Relaxed surfaces of MgIn9 (P2/m)

Miller indices refer to the conventional cell with roughly a = 3.1 Å, b = 3.3 Å, c = 24.5 Å, beta = 88.2°. A slab's termination, or an adsorbate's site, needn't be the most stable one. Unless it was free, the lattice is the bulk crystal's, which may come from another functional.

A (015) slab (36 In and 4 Mg atoms), relaxed in r2SCAN+rVV10 with the first 20 atoms held:
40
Lattice="3.1128 0 0 -0.7482 29.5838 0 0 0 22.9661" pbc="T T F"
In 1.556 1.062 9.923
In 2.36 24.657 9.972
In 0.806 27.547 10.019
Mg 0 3.752 10.106
In -0.11 15.571 10.116
In 1.182 18.544 10.106
In 2.474 21.516 10.097
In 1.558 9.54 10.194
In 0.004 12.43 10.241
In 1.557 6.441 10.29
In 1.556 2.938 12.676
In 2.36 26.533 12.725
In 2.474 23.392 12.85
In 0.806 29.423 12.772
Mg 0 5.627 12.86
In 1.558 11.416 12.947
In -0.11 17.446 12.87
In 1.182 20.419 12.86
In 1.557 8.317 13.043
In 0.004 14.306 12.994
In 0.797 28.839 7.209
In 2.317 22.844 7.27
In 0.806 25.738 7.258
Mg -0.002 1.946 7.371
In 0.065 13.679 7.409
In 1.512 16.59 7.419
In 2.357 19.654 7.396
In 1.556 4.588 7.541
In 1.611 7.637 7.46
In 0.019 10.521 7.5
In 1.557 4.791 15.425
In 1.502 1.742 15.506
In 0.852 22.373 15.547
In 2.346 28.442 15.466
Mg 0.002 7.433 15.595
In 0.007 19.309 15.57
In 2.3 25.284 15.557
In 1.558 13.225 15.708
In 0.047 16.119 15.696
In 1.568 10.124 15.757

A (001) slab (9 In and 1 Mg atoms), relaxed in r2SCAN+rVV10 with the first 6 atoms held:
10
Lattice="3.1128 0 0 0 3.3315 0 0 0 36.4267" pbc="T T F"
In 1.931 1.666 12.298
In 0.639 0 14.761
In 0.752 1.666 17.426
In 2.307 0 19.788
In 2.305 1.666 22.403
Mg 0.748 0 24.522
In 0.641 1.666 7.301
In 2.266 0 9.699
In 2.306 1.666 26.656
In 0.75 0 29.079

A (10-3) slab (36 In and 4 Mg atoms), relaxed in r2SCAN+rVV10 with the first 20 atoms held:
40
Lattice="3.3315 0 0 0 26.4476 0 0 0 24.4608" pbc="T T F"
In 0 9.066 10.048
In 1.666 22.708 10.162
In 0 3.782 10.423
In 1.666 17.515 10.624
In 1.666 12.037 10.792
Mg 0 25.26 10.792
In 1.666 6.558 10.959
In 0 20.291 11.16
In 1.666 1.365 11.422
In 0 15.007 11.536
In 0 10.253 12.925
In 1.666 23.895 13.039
In 0 4.969 13.301
In 1.666 18.702 13.502
Mg 0 0 13.669
In 1.666 13.224 13.669
In 1.666 7.745 13.836
In 0 21.478 14.038
In 1.666 2.553 14.299
In 0 16.195 14.413
In 0 8.212 7.129
In 1.666 21.487 7.281
In 0 2.67 7.591
In 1.666 16.384 7.682
In 1.666 11.038 7.792
Mg 0 24.039 7.829
In 1.666 5.45 7.969
In 0 19.038 8.232
In 1.666 0.107 8.455
In 0 13.776 8.598
In 0 11.485 15.863
In 1.666 25.153 16.006
In 0 6.222 16.229
In 1.666 19.811 16.492
Mg 0 1.221 16.632
In 1.666 14.222 16.669
In 1.666 8.876 16.778
In 0 22.591 16.87
In 1.666 3.773 17.18
In 0 17.049 17.332

A (016) slab (45 In and 5 Mg atoms), relaxed in r2SCAN+rVV10 with the first 18 atoms held:
50
Lattice="3.1128 0 0 -0.7482 31.5799 0 0 0 26.8381" pbc="T T F"
Mg 0 8.435 11.308
In 1.557 11.13 11.256
In 1.556 5.74 11.36
In 1.555 2.661 11.725
In 2.36 31.358 11.931
In -0.639 28.24 12.328
In 1.182 25.279 12.597
In -0.11 22.318 12.866
In 0.004 19.2 13.264
In 1.558 16.317 13.47
In 1.557 13.239 13.835
In 1.556 7.848 13.939
Mg 0 10.544 13.887
In 1.555 4.77 14.304
In -0.004 1.887 14.51
In -0.639 30.349 14.908
In 1.182 27.388 15.177
In -0.11 24.427 15.446
In -0.467 23.922 7.45
In 1.514 20.906 7.576
In 0.085 17.985 7.749
In 0.027 14.843 8.101
In -0.032 11.757 8.448
In 1.547 8.939 8.624
Mg -0.008 6.314 8.711
In 1.539 3.646 8.773
In 1.521 0.607 9.126
In 2.287 29.326 9.404
In 2.066 26.179 9.681
In 1.354 23.012 10.164
In 0.014 20.087 10.329
In -0.018 17.015 10.698
In 1.576 14.174 10.884
In -0.021 21.329 15.877
In 1.557 18.48 16.071
Mg 0.002 12.697 16.438
In 1.562 15.389 16.404
In 1.56 10.021 16.481
In 1.555 6.932 16.8
In -0.018 3.992 17.174
In 3.01 0.864 17.42
In 0.847 29.559 17.698
In 0.109 26.477 18.006
In 0.015 23.341 18.428
In 1.562 20.467 18.704
Mg 0.004 14.689 19.045
In 1.563 17.381 19.013
In 1.559 12.026 19.103
In 1.54 8.968 19.351
In 0 6.091 19.533

A (017) slab (45 In and 5 Mg atoms), relaxed in r2SCAN+rVV10 with the first 21 atoms held:
50
Lattice="3.1128 0 0 -0.7482 33.7871 0 0 0 28.3792" pbc="T T F"
In -0.004 7.512 11.72
In 1.558 24.121 11.991
In 0.11 4.433 12.354
In 1.557 21.079 12.591
In 1.931 1.502 12.848
Mg 0 18.395 12.848
In 1.556 15.712 13.106
In -0.11 32.357 13.343
In 1.555 12.67 13.705
In 0.004 29.279 13.977
In -0.004 9.812 14.13
In 1.558 26.42 14.402
In 0.11 6.733 14.765
In 1.557 23.378 15.002
In 1.931 3.801 15.259
Mg 0 20.695 15.259
In 1.556 18.012 15.516
In 0.639 0.87 15.753
In 1.555 14.97 16.116
In 0.004 31.578 16.388
In -0.004 12.111 16.541
In -0.009 19.413 7.478
In 1.545 16.517 7.822
Mg -0.01 13.875 8.053
In 1.551 11.18 8.286
In 1.539 8.141 8.84
In 0.002 5.291 9.316
In -0.014 21.855 9.779
In -0.043 2.179 9.926
In 1.554 18.796 10.246
Mg -0.005 16.093 10.492
In 1.476 32.959 10.538
In 1.549 13.404 10.726
In 0.031 30.065 11
In 1.548 10.345 11.289
In 0.017 26.973 11.582
In 1.556 28.71 16.802
In -0.031 9.06 17.15
In 1.556 25.642 17.359
In 1.652 6.194 17.545
Mg -0.002 22.942 17.649
In 1.552 20.299 17.95
In 1.063 3.084 18.091
In 1.523 17.3 18.515
In 2.67 0.045 18.6
In -0.02 14.468 18.956
In -0.059 11.382 19.565
In 1.528 8.459 19.979
In 1.135 5.351 20.46
In 2.734 2.444 20.852

A (016) slab (90 In and 10 Mg atoms), relaxed in r2SCAN+rVV10 with the first 34 atoms held:
100
Lattice="3.1128 0 0 -1.4965 63.1597 0 0 0 27.2359" pbc="T T F"
In 1.555 4.77 11.456
In 0.806 36.349 11.456
In -0.004 1.887 11.662
In -0.752 33.467 11.662
In -0.639 30.349 12.059
In -1.387 61.928 12.059
In 1.182 27.388 12.328
In 0.434 58.968 12.328
In -0.11 24.427 12.597
In -0.858 56.007 12.597
In 0.004 21.309 12.995
In -0.744 52.889 12.995
In 1.558 18.426 13.2
In 0.81 50.006 13.2
Mg 0 12.652 13.618
In 1.557 15.347 13.566
Mg -0.748 44.232 13.618
In 0.809 46.927 13.566
In 1.556 9.957 13.67
In 0.808 41.537 13.67
In 1.555 6.878 14.035
In 0.806 38.458 14.035
In -0.004 3.995 14.241
In -0.752 35.575 14.241
In 0.11 0.877 14.638
In -0.639 32.457 14.638
In 1.182 29.497 14.908
In 0.434 61.076 14.908
In -0.11 26.536 15.177
In -0.858 58.116 15.177
In 0.004 23.418 15.574
In -0.744 54.998 15.574
In 1.558 20.535 15.78
In 0.81 52.115 15.78
In 0.791 54.555 7.395
In -0.77 51.679 7.571
In 1.588 20.074 7.824
In -0.007 17.045 7.912
In -0.753 48.562 7.867
In 0.054 13.915 8.175
In -0.753 45.453 8.159
Mg -0.01 8.414 8.429
In 1.554 11.05 8.364
Mg -0.759 39.985 8.446
In 0.799 42.614 8.364
In 1.541 5.748 8.486
In 0.79 37.315 8.503
In 0.795 34.283 8.843
In 1.565 2.714 8.861
In 2.323 31.422 9.105
In -1.468 62.982 9.108
In 2.37 28.258 9.523
In -1.403 59.8 9.566
In 0.733 56.739 9.719
In 1.469 25.208 9.834
In 0.061 22.306 9.965
In -0.731 53.797 10.121
In 0.011 19.145 10.502
In -0.753 50.688 10.474
In 0.8 47.846 10.625
In 1.536 16.249 10.653
In 1.563 13.198 10.969
In 0.805 44.788 10.964
In 1.546 7.828 11.076
Mg -0.002 10.511 11.057
In 0.8 39.414 11.109
Mg -0.753 42.103 11.055
In 0.816 49.05 16.127
Mg 0.002 14.793 16.179
In 1.567 17.477 16.16
Mg -0.744 46.362 16.181
In 1.55 12.107 16.267
In 0.811 43.676 16.272
In 1.576 9.055 16.583
In 0.816 40.618 16.61
In -0.011 6.159 16.734
In -0.743 37.776 16.762
In -0.766 34.667 17.115
In -0.061 2.998 17.271
In 1.644 0.096 17.402
In 0.883 31.725 17.516
In -0.094 28.664 17.67
In -0.753 60.207 17.713
In -0.029 25.483 18.128
In -0.707 57.042 18.131
In 1.547 22.59 18.375
In 0.821 54.182 18.393
In 1.571 19.556 18.75
In 0.827 51.149 18.733
Mg 0.01 16.89 18.807
Mg -0.737 48.479 18.79
In 1.559 14.254 18.872
In 0.817 45.851 18.872
In -0.054 11.389 19.061
In -0.743 43.012 19.077
In 0.007 8.259 19.324
In 1.524 5.23 19.412
In -0.743 39.903 19.369
In -0.726 36.786 19.665
In 0.825 33.909 19.841

A (013) slab (36 In and 4 Mg atoms), relaxed in r2SCAN+rVV10 with the first 16 atoms held:
40
Lattice="3.1128 0 0 -0.7482 26.4125 0 0 0 26.1759" pbc="T T F"
In 0.808 26.342 10.806
In -0.11 12.818 10.936
Mg 0 2.521 11.546
In 1.182 15.728 11.546
In 2.474 18.637 12.156
In 1.557 5.113 12.286
In 2.36 21.735 12.689
In 1.558 8.164 12.838
In 0.806 24.551 13.338
In 0.004 10.981 13.487
In 1.556 1.19 13.89
In -0.11 14.078 14.02
Mg 0 3.782 14.63
In 1.182 16.988 14.63
In 2.474 19.898 15.24
In 1.557 6.374 15.37
In 2.362 22.551 7.253
In 0.031 8.536 7.395
In 0.81 25.282 7.731
In 0.034 11.565 7.893
Mg 0.005 1.387 8.478
In 1.509 14.349 8.487
In 2.257 17.359 9.081
In 1.562 3.899 9.196
In 2.355 20.488 9.579
In 1.587 6.868 9.697
In 0.815 23.308 10.222
In -0.008 9.698 10.43
In 2.372 23.018 15.746
In 1.55 9.408 15.954
In 0.778 25.848 16.479
In 0.009 12.227 16.597
In 1.55 2.404 16.98
In 0.108 15.357 17.095
Mg -0.005 4.916 17.698
In 0.855 18.366 17.689
In 2.331 21.151 18.283
In 1.554 7.434 18.445
In 2.334 24.18 18.781
In 0.003 10.165 18.922

A (016) slab (45 In and 5 Mg atoms), relaxed in r2SCAN+rVV10 with the first 17 atoms held:
50
Lattice="3.1128 0 0 -0.7482 31.5799 0 0 0 26.9668" pbc="T T F"
In 1.555 4.77 11.456
In -0.004 1.887 11.662
In -0.639 30.349 12.059
In 1.182 27.388 12.328
In -0.11 24.427 12.597
In 0.004 21.309 12.995
In 1.558 18.426 13.2
Mg 0 12.652 13.618
In 1.557 15.347 13.566
In 1.556 9.957 13.67
In 1.555 6.878 14.035
In -0.004 3.995 14.241
In 0.11 0.877 14.638
In 1.182 29.497 14.908
In -0.11 26.536 15.177
In 0.004 23.418 15.574
In 1.558 20.535 15.78
In 1.534 22.974 7.395
In -0.039 20.099 7.578
In 0 16.966 7.79
In 1.565 14.104 8.026
Mg -0.007 8.433 8.445
In 1.55 11.072 8.389
In 1.545 5.76 8.484
In 1.571 2.72 8.867
In -0.698 31.397 9.118
In -0.638 28.197 9.566
In 1.465 25.138 9.729
In 0 22.183 10.121
In 0 19.044 10.455
In 1.555 16.211 10.598
In 1.556 13.173 10.985
In 1.548 7.821 11.083
Mg -0.004 10.494 11.062
In 1.56 17.467 16.136
In 1.556 12.124 16.241
Mg 0.001 14.793 16.185
In 1.556 9.083 16.599
In -0.01 6.208 16.75
In -0.069 3.017 17.25
In 1.64 0.111 17.4
In -0.031 28.639 17.705
In 0.024 25.458 18.13
In 1.567 22.585 18.388
In 1.567 19.532 18.732
Mg 0.005 16.841 18.782
In 1.559 14.194 18.862
In 1.568 11.14 19.177
In 1.534 5.234 19.42
In -0.002 8.252 19.385

A (112) slab (45 In and 5 Mg atoms), relaxed in r2SCAN+rVV10 with the first 14 atoms held:
50
Lattice="4.5595 0 0 -0.8199 24.774 0 0 0 24.4954" pbc="T T F"
In 2.589 1.357 10.345
In 2.985 19.183 10.362
In 0.234 8.886 11.659
In 3.807 3.754 11.889
In -0.357 21.58 11.906
In 2.333 11.285 12.248
In 3.138 16.485 12.227
Mg 1.923 23.672 12.248
In 1.529 6.085 12.269
In 0.464 0.989 12.59
In 0.86 18.816 12.606
In -0.127 13.684 12.836
In 1.682 3.386 14.133
In 2.078 21.213 14.15
In 3.557 4.667 7.365
In 0.027 9.897 7.48
In -0.454 22.263 7.481
In 1.936 12.329 7.606
In 1.219 6.886 7.681
In 2.888 17.35 7.676
Mg 1.743 24.434 7.747
In 0.606 19.448 7.952
In 0.183 1.81 8.067
In -0.426 14.476 8.077
In 2.384 9.315 9.522
In 1.393 4.161 9.639
In 1.83 21.924 9.631
In 3.628 6.459 10.007
In 0.67 16.89 9.961
Mg -0.474 24.064 9.997
In -0.158 11.833 10.05
In 1.985 14.121 10.43
In 2.681 8.448 14.065
In 0.265 10.736 14.445
In 3.996 5.679 14.534
In 1.039 16.11 14.489
Mg -0.238 23.279 14.499
In 2.837 0.645 14.864
In 3.274 18.408 14.856
In 2.283 13.254 14.973
In 0.533 8.093 16.418
In -0.076 20.76 16.429
In 4.061 3.122 16.543
Mg 2.104 22.909 16.749
In 1.779 5.219 16.82
In 3.448 15.683 16.814
In 2.73 10.24 16.889
In 0.561 0.306 17.015
In 0.08 12.672 17.015
In 1.11 17.902 17.131

A (014) slab (36 In and 4 Mg atoms), relaxed in r2SCAN+rVV10 with the first 14 atoms held:
40
Lattice="3.1128 0 0 -0.7482 27.8444 0 0 0 25.7566" pbc="T T F"
In 1.555 0.626 10.898
In 1.556 3.72 11.109
Mg 0 6.378 11.558
In 1.557 9.036 12.006
In 1.558 12.129 12.217
In 0.004 15 12.549
In -0.11 18.138 12.736
In 1.182 21.097 13.02
In -0.639 24.056 13.304
In 2.36 27.194 13.491
In 1.555 2.221 13.824
In 1.556 5.314 14.035
Mg 0 7.972 14.483
In 1.557 10.63 14.931
In 1.213 17.944 7.214
In -0.544 20.817 7.623
In 2.403 23.98 7.751
In 0.813 26.882 8.031
In 1.547 2.173 8.24
Mg -0.002 4.838 8.644
In 1.554 7.444 9.089
In 1.585 10.481 9.301
In -0.001 13.31 9.621
In -0.015 16.402 9.705
In 1.365 19.315 10.164
In 2.421 22.354 10.44
In 2.403 25.536 10.608
In 1.575 13.84 15.107
In 0.017 16.71 15.52
In 0.193 19.793 15.635
In 0.787 22.958 15.968
In 2.331 25.782 16.232
In -0.005 1.043 16.416
In 1.558 3.886 16.736
In 1.562 6.932 16.961
Mg 0.01 9.549 17.388
In 1.588 12.24 17.717
In 1.619 15.338 18.089
In 1.99 21.189 18.282
In 0.141 18.214 18.39

A (017) slab (45 In and 5 Mg atoms), relaxed in r2SCAN+rVV10 with the first 19 atoms held:
50
Lattice="3.1128 0 0 -0.7482 33.7871 0 0 0 26.1215" pbc="T T F"
Mg 0 16.096 10.863
In 1.182 32.99 10.863
In 1.556 13.413 11.12
In -0.11 30.058 11.357
In 1.555 10.371 11.72
In 0.004 26.979 11.991
In -0.004 7.512 12.144
In 1.558 24.121 12.416
In 0.11 4.433 12.779
In 1.557 21.079 13.016
In 1.931 1.502 13.273
Mg 0 18.395 13.273
In 1.556 15.712 13.531
In -0.11 32.357 13.767
In 1.555 12.67 14.13
In 0.004 29.279 14.402
In -0.004 9.812 14.555
In 1.558 26.42 14.827
In 0.11 6.733 15.19
In -0.002 22.434 7.396
In 1.605 3.12 7.845
In 0.007 19.339 7.826
In 2.855 0.091 8.004
In 1.563 16.494 8.163
Mg 0.011 13.86 8.444
In 1.554 30.761 8.511
In 1.581 11.186 8.732
In 0.065 27.881 8.997
In 1.598 8.156 9.272
In 0.013 24.773 9.537
In 0.078 5.331 9.72
In 1.554 21.835 10.124
In 0.123 2.152 10.534
In 1.56 18.78 10.621
In 1.569 23.372 15.362
In 1.581 3.876 15.46
Mg 0.006 20.686 15.618
In 1.558 18.002 15.882
In 0.994 0.684 16.247
In 1.556 14.924 16.588
In -0.031 31.419 16.799
In 0 12.029 16.953
In 1.559 28.589 17.257
In 0.083 8.907 17.561
In 1.574 25.557 17.823
In 1.69 5.956 17.994
Mg 0.013 22.877 18.032
In 2.254 2.806 18.253
In 1.567 20.226 18.298
In 0 17.28 18.63

A (014) slab (36 In and 4 Mg atoms), relaxed in r2SCAN+rVV10 with the first 14 atoms held:
40
Lattice="3.1128 0 0 -0.7482 27.8444 0 0 0 25.8539" pbc="T T F"
In 2.36 25.6 10.85
In 1.555 0.626 11.182
In 1.556 3.72 11.394
Mg 0 6.378 11.842
In 1.557 9.036 12.29
In 1.558 12.129 12.501
In 0.004 15 12.834
In -0.11 18.138 13.02
In 1.182 21.097 13.304
In -0.639 24.056 13.589
In 2.36 27.194 13.775
In 1.555 2.221 14.108
In 1.556 5.314 14.319
Mg 0 7.972 14.767
In 0.079 14.909 7.253
In 1.556 17.755 7.553
In 1.982 20.84 7.86
In 2.138 24.027 8.085
In 0.761 26.954 8.274
In 1.531 2.188 8.512
Mg -0.008 4.833 8.934
In 1.554 7.429 9.361
In 1.596 10.44 9.562
In 0.013 13.215 9.826
In 0.035 16.377 10.11
In 1.504 19.237 10.454
In 2.342 22.37 10.729
In 1.561 10.664 15.175
In 1.569 13.769 15.422
In 0.043 16.597 15.72
In 0.158 19.784 15.989
In 0.881 22.818 16.161
In 2.337 25.689 16.471
In -0.015 0.995 16.697
In 1.488 3.855 17.002
In 1.562 6.899 17.233
Mg 0.012 9.513 17.638
In 1.584 12.147 18.096
In 1.625 15.185 18.325
In 0.035 18.012 18.548

A (017) slab (45 In and 5 Mg atoms), relaxed in r2SCAN+rVV10 with the first 18 atoms held:
50
Lattice="3.1128 0 0 -0.7482 33.7871 0 0 0 26.2404" pbc="T T F"
In 1.556 6.514 10.967
In -0.11 23.16 11.204
In 1.555 3.473 11.567
In 0.004 20.081 11.838
In -0.004 0.614 11.991
In 1.558 17.222 12.263
In -0.639 31.322 12.626
In 1.557 14.18 12.863
Mg 0 11.497 13.12
In 1.182 28.391 13.12
In 1.556 8.814 13.378
In -0.11 25.459 13.614
In 1.555 5.772 13.977
In 0.004 22.381 14.249
In -0.004 2.913 14.402
In 1.558 19.522 14.674
In -0.639 33.622 15.037
In 1.557 16.48 15.273
In 0.2 29.742 7.448
In 0.002 12.614 7.728
In 1.692 26.86 7.859
In 1.556 9.665 8.108
Mg 0.001 7.006 8.317
In 1.514 23.779 8.332
In 1.562 4.278 8.585
In 0.013 20.921 8.842
In 1.606 1.195 9.158
In 0.016 17.803 9.438
In -0.533 32.099 9.524
In 1.561 14.938 9.806
In 2.03 29.051 10.267
In 1.558 11.896 10.509
Mg 0.001 9.208 10.775
In 1.45 25.981 10.827
In 0.915 30.8 15.414
Mg -0.001 13.786 15.465
In 1.555 11.099 15.732
In 0.334 27.731 15.973
In 1.552 8.056 16.434
In -0.216 24.682 16.717
In -0.016 5.191 16.803
In 1.507 21.8 17.083
In -0.013 2.074 17.398
In 1.551 18.716 17.655
Mg -0.001 15.989 17.923
In 0.851 33.002 17.908
In 1.556 13.33 18.132
In 0.672 29.922 18.381
In -0.002 10.38 18.513
In 2.164 27.04 18.793

A (106) slab (45 In and 5 Mg atoms), relaxed in r2SCAN+rVV10 with the first 19 atoms held:
50
Lattice="3.3315 0 0 0 30.3179 0 0 0 26.0658" pbc="T T F"
In 1.666 16.643 11.365
Mg 0 19.273 11.363
In 1.666 21.903 11.361
In 0 0.444 12.204
In 1.666 9.866 12.19
In 0 12.693 12.33
In 1.666 3.194 12.618
In 0 24.012 12.906
In 0 5.943 13.032
In 1.666 26.839 13.046
In 1.666 14.802 13.875
Mg 0 17.432 13.873
In 1.666 20.062 13.871
In 1.666 8.026 14.701
In 0 28.921 14.714
In 0 10.852 14.84
In 1.666 1.353 15.128
In 0 22.171 15.416
In 0 4.103 15.543
In 1.666 13.711 7.034
In 1.666 2.671 7.118
In 0 10.91 7.172
In 0 5.478 7.378
In 0 16.411 7.429
In 1.666 8.235 7.863
In 0 30.195 8.092
In 1.666 18.68 8.803
Mg 0 21.224 8.763
In 1.666 23.805 8.877
In 1.666 11.709 9.742
In 0 14.488 9.832
In 0 2.381 9.899
In 1.666 5.057 10.081
In 0 25.976 10.36
In 1.666 28.674 10.394
In 0 7.755 10.524
In 1.666 24.994 15.489
In 1.666 13.038 16.173
In 1.666 18.255 16.431
Mg 0 15.684 16.703
In 0 6.627 17.282
In 1.666 9.318 17.506
In 1.666 29.314 17.482
In 0 26.509 17.743
In 0 1.747 17.879
In 0 20.45 17.971
In 1.666 23.268 18.127
Mg 0 11.705 18.42
In 1.666 4.34 18.776
In 1.666 14.242 18.98

A (11-3) slab (90 In and 10 Mg atoms), relaxed in r2SCAN+rVV10 with the first 34 atoms held:
100
Lattice="9.1189 0 0 -2.3271 25.5353 0 0 0 25.2284" pbc="T T F"
In -0.957 21.988 10.715
In 3.603 21.988 10.715
In 0.261 24.819 11.049
In 4.821 24.819 11.049
In 1.321 19.727 11.399
In 5.881 19.727 11.399
In 2.642 14.409 11.525
In 7.202 14.409 11.525
In -0.596 9.091 11.652
In 3.963 9.091 11.652
In 0.464 3.998 12.002
In 5.023 3.998 12.002
In 0.543 11.995 12.051
In 5.103 11.995 12.051
In 1.682 6.83 12.335
In 6.241 6.83 12.335
Mg 2.743 1.969 12.614
Mg 7.303 1.969 12.614
In 1.478 22.644 12.893
In 6.037 22.644 12.893
In 2.616 17.479 13.177
In 7.176 17.479 13.177
In -1.864 25.476 13.226
In 2.696 25.476 13.226
In -0.804 20.383 13.576
In 3.756 20.383 13.576
In 0.517 15.065 13.703
In 5.077 15.065 13.703
In 1.838 9.747 13.83
In 6.397 9.747 13.83
In 2.898 4.655 14.18
In 7.458 4.655 14.18
In -0.443 7.487 14.513
In 4.116 7.487 14.513
In 3.691 7.101 7.081
In 8.268 7.535 7.177
In 0.277 2.594 7.625
In 3.936 10.045 7.588
In 3.228 13.082 7.609
In 4.878 2.709 7.701
In 1.268 5.439 7.812
In 6.101 5.48 7.89
Mg 2.521 0.57 8.219
Mg 7.073 0.575 8.214
In -0.908 16.042 8.588
In 1.334 21.222 8.55
In 5.8 21.168 8.553
In -0.7 10.217 8.736
In 2.309 15.97 8.829
In -2.176 24.07 8.787
In 2.412 24.109 8.794
In 5.439 14.865 8.914
In -0.985 19.168 9.007
In 0.179 13.177 9.13
In 3.467 19.024 9.054
In 5.921 11.872 9.194
In 1.655 8.289 9.389
In 5.983 8.336 9.432
In 2.585 3.281 9.766
In 7.211 3.28 9.812
In 3.799 6.066 10.109
In 2.622 11.313 10.073
In 8.356 6.139 10.158
Mg 0.329 1.249 10.423
Mg 4.886 1.27 10.431
In 4.737 16.87 11.057
In 0.245 16.902 11.216
In 7.474 12.572 14.013
In 2.982 12.604 14.172
Mg 0.598 2.69 14.806
Mg 5.16 2.669 14.797
In -0.637 23.335 15.07
In 3.92 23.408 15.119
In 5.097 18.161 15.156
In 2.835 0.659 15.417
In 7.461 0.657 15.462
In 1.736 21.138 15.796
In 6.064 21.185 15.84
In 1.798 17.603 16.034
In 7.54 16.297 16.098
In -0.415 10.306 16.221
In 4.252 10.45 16.174
In 2.28 14.609 16.314
In 0.776 5.404 16.442
In 5.307 5.365 16.435
In 5.41 13.504 16.4
In -0.7 19.257 16.492
In -0.492 13.433 16.641
In 1.919 8.306 16.675
In 6.385 8.252 16.678
Mg 2.973 3.364 17.014
Mg 7.524 3.369 17.01
In 1.618 23.994 17.339
In 6.451 24.035 17.416
In 5.168 1.23 17.528
In 0.65 1.345 17.604
In 4.491 16.393 17.619
In 3.783 19.429 17.641
In -0.549 21.939 18.051
In 4.028 22.373 18.147

A (110) slab (45 In and 5 Mg atoms), relaxed in r2SCAN+rVV10 with the first 16 atoms held:
50
Lattice="4.5595 0 0 -0.5108 24.4547 0 0 0 25.4952" pbc="T T F"
In 0.234 9.863 10.336
In 1.529 7.221 11.449
In 3.807 4.86 11.503
In 3.294 19.849 11.718
In 1.012 17.488 11.772
In 2.668 9.914 12.609
Mg 2.743 0.153 12.748
In 0.464 2.271 12.7
In 0.208 12.38 12.748
In -0.048 22.488 12.795
In 2.307 14.846 12.886
In 3.963 7.272 13.723
In 1.682 4.911 13.777
In 3.447 17.538 14.046
In 1.169 19.9 13.992
In 0.182 14.897 15.16
In 1.003 17.531 7.217
In 3.275 19.689 7.215
In -0.072 12.468 7.974
In 2.094 14.677 8.145
Mg 2.603 0.147 8.168
In 2.392 10.203 8.192
In -0.212 22.421 8.16
In 0.361 2.32 8.29
In 1.139 5.139 9.013
In 3.415 7.255 8.971
In 3.245 17.411 9.54
In 0.972 19.795 9.513
In 2.648 2.299 10.423
In 2.133 22.457 10.4
Mg 0.372 0.104 10.462
In 2.318 12.413 10.503
In -0.097 14.741 10.481
Mg 0.555 0.201 15.033
In 0.513 10.019 15.014
In 2.657 12.346 14.992
In 2.842 2.303 15.095
In 2.327 22.461 15.072
In 4.004 4.964 15.982
In 1.731 7.349 15.955
In 1.561 17.505 16.524
In 3.837 19.621 16.482
In 0.055 22.44 17.205
Mg 2.883 0.158 17.327
In 0.629 2.338 17.335
In 2.584 14.557 17.304
In 2.881 10.083 17.351
In 0.488 12.292 17.521
In 1.7 5.071 18.281
In 3.973 7.229 18.278
